Relaxed surfaces of NiIn3Cu4Te8 (P-4)

Miller indices refer to the conventional cell with roughly a = 6.1 Å, c = 12.2 Å. A slab's termination, or an adsorbate's site, needn't be the most stable one. Unless it was free, the lattice is the bulk crystal's, which may come from another functional.

A (102) slab (8 Cu, 6 In, 2 Ni and 16 Te atoms, net moment 0.5 μB), relaxed in r2SCAN with the first 16 atoms held:
32
Lattice="6.1426 0 0 0.0481 17.3119 0 0 0 21.2271" pbc="T T F"
Te 1.525 2.247 9.351
In 6.179 17.176 9.426
Cu 6.143 4.315 9.55
Te 1.697 14.919 9.488
Te 1.341 6.516 9.577
Cu 6.155 8.718 9.626
Ni 6.167 13.019 9.598
Te 1.403 10.874 9.729
Te 4.494 12.9 11.498
Cu 3.095 15.049 11.637
In 3.059 2.129 11.701
Cu 3.083 10.763 11.68
Te 4.802 4.333 11.751
In 3.071 6.571 11.816
Te 4.764 8.812 11.782
Te 4.642 17.09 11.809
Te 4.921 4.125 7.229
Te 4.582 17.256 7.158
Te 4.967 8.65 7.259
Te 5.05 13.079 7.305
Cu 3.58 2.124 7.914
Cu 3.667 15.069 7.944
In 3.597 6.346 7.974
In 3.596 10.903 8.088
In 0.557 12.923 13.198
Cu 0.557 17.258 13.258
Cu 0.525 4.337 13.434
Ni 0.243 8.625 13.663
Te 1.778 10.577 13.95
Te 1.859 15.21 13.912
Te 1.517 2.117 14.015
Te 1.517 6.528 14.136

A (102) slab (8 Cu, 6 In, 2 Ni and 16 Te atoms, net moment 0.6 μB), relaxed in r2SCAN with the first 16 atoms held:
32
Lattice="6.1426 0 0 0.0481 17.3119 0 0 0 21.2271" pbc="T T F"
Te 4.582 17.256 5.908
Te 4.921 4.125 5.979
Te 4.967 8.65 6.009
Te 5.05 13.079 6.055
Cu 3.58 2.124 6.664
In 3.597 6.346 6.724
Cu 3.667 15.069 6.694
In 3.596 10.903 6.838
Te 1.525 2.247 8.101
Te 1.697 14.919 8.238
In 6.179 17.176 8.176
Cu 6.143 4.315 8.3
Te 1.341 6.516 8.327
Ni 6.167 13.019 8.348
Cu 6.155 8.718 8.376
Te 1.403 10.874 8.479
Te 4.482 12.887 10.254
Te 4.677 8.809 10.45
In 2.962 2.067 10.55
Te 4.739 4.295 10.451
Cu 3 15.032 10.483
Cu 2.982 10.79 10.572
Te 4.65 17.047 10.569
In 3.001 6.533 10.678
In 0.522 12.907 11.977
Cu 0.526 17.231 12.065
Cu 0.42 4.307 12.178
Ni 0.118 8.614 12.368
Te 1.816 15.183 12.749
Te 1.429 2.111 12.846
Te 1.671 10.539 12.775
Te 1.369 6.514 12.923

A (102) slab with H added as an adsorbate (8 Cu, 1 H, 6 In, 2 Ni and 16 Te atoms, net moment 1.3 μB), relaxed in r2SCAN with the first 16 atoms held:
33
Lattice="6.1426 0 0 0.0481 17.3119 0 0 0 21.2271" pbc="T T F"
Te 4.582 17.256 5.908
Te 4.921 4.125 5.979
Te 4.967 8.65 6.009
Te 5.05 13.079 6.055
Cu 3.58 2.124 6.664
In 3.597 6.346 6.724
Cu 3.667 15.069 6.694
In 3.596 10.903 6.838
Te 1.525 2.247 8.101
Te 1.697 14.919 8.238
In 6.179 17.176 8.176
Cu 6.143 4.315 8.3
Te 1.341 6.516 8.327
Ni 6.167 13.019 8.348
Cu 6.155 8.718 8.376
Te 1.403 10.874 8.479
Te 4.394 12.78 10.251
Te 4.759 4.251 10.441
Te 4.772 8.82 10.534
Cu 2.988 14.982 10.499
Te 4.634 17.029 10.548
In 2.949 2.048 10.553
In 3.093 6.531 10.643
Cu 2.807 10.562 10.737
H 1.781 9.245 11.038
In 0.433 13.113 11.912
Ni 0.696 8.82 12.017
Cu 0.426 0.031 12.05
Cu 0.456 4.254 12.143
Te 1.795 15.311 12.746
Te 1.316 6.533 12.769
Te 1.523 2.121 12.911
Te 1.604 10.882 13.037

A (102) slab (8 Cu, 6 In, 2 Ni and 16 Te atoms, net moment 0.7 μB), relaxed in r2SCAN with the first 16 atoms held:
32
Lattice="6.1426 0 0 0.0481 17.3119 0 0 0 21.2271" pbc="T T F"
Te 4.582 17.256 5.908
Te 4.921 4.125 5.979
Te 4.967 8.65 6.009
Te 5.05 13.079 6.055
Cu 3.58 2.124 6.664
In 3.597 6.346 6.724
Cu 3.667 15.069 6.694
In 3.596 10.903 6.838
Te 1.525 2.247 8.101
Te 1.697 14.919 8.238
In 6.179 17.176 8.176
Cu 6.143 4.315 8.3
Te 1.341 6.516 8.327
Ni 6.167 13.019 8.348
Cu 6.155 8.718 8.376
Te 1.403 10.874 8.479
Te 4.453 12.87 10.251
Te 4.595 8.835 10.408
In 2.955 2.047 10.547
Te 4.761 4.256 10.45
Cu 3.003 15.029 10.486
Cu 2.87 10.773 10.637
Te 4.654 17.046 10.575
In 3.053 6.476 10.662
Ni 0.771 8.829 11.346
In 0.507 12.974 11.949
Cu 0.475 0.006 12.075
Cu 0.488 4.446 12.124
Te 1.793 15.246 12.735
Te 1.409 2.212 12.828
Te 1.275 6.743 12.757
Te 1.622 10.633 12.867

A (102) slab (8 Cu, 6 In, 2 Ni and 16 Te atoms, net moment 0.6 μB), relaxed in r2SCAN with the first 16 atoms held:
32
Lattice="6.1426 0 0 0.0481 17.3119 0 0 0 21.2271" pbc="T T F"
Te 1.517 6.528 5.841
Te 1.517 2.117 5.962
Te 1.778 10.577 6.027
Te 1.859 15.21 6.065
Ni 0.243 8.625 6.314
Cu 0.525 4.337 6.543
Cu 0.557 17.258 6.719
In 0.557 12.923 6.779
Te 4.802 4.333 8.226
In 3.071 6.571 8.161
Te 4.764 8.812 8.195
Te 4.642 17.09 8.168
In 3.059 2.129 8.276
Cu 3.083 10.763 8.298
Cu 3.095 15.049 8.34
Te 4.494 12.9 8.479
Te 1.365 10.832 10.218
Te 1.346 6.515 10.412
Cu 6.047 8.688 10.445
Ni 0.065 13.031 10.39
Cu 5.999 4.347 10.546
Te 1.695 14.968 10.492
Te 1.521 2.323 10.634
In 6.139 17.252 10.603
In 3.563 10.9 11.853
In 3.576 6.334 12.04
Cu 3.656 15.077 12.045
Cu 3.536 2.145 12.12
Te 5.033 13.073 12.651
Te 4.907 8.655 12.782
Te 4.882 4.128 12.863
Te 4.543 17.273 12.863
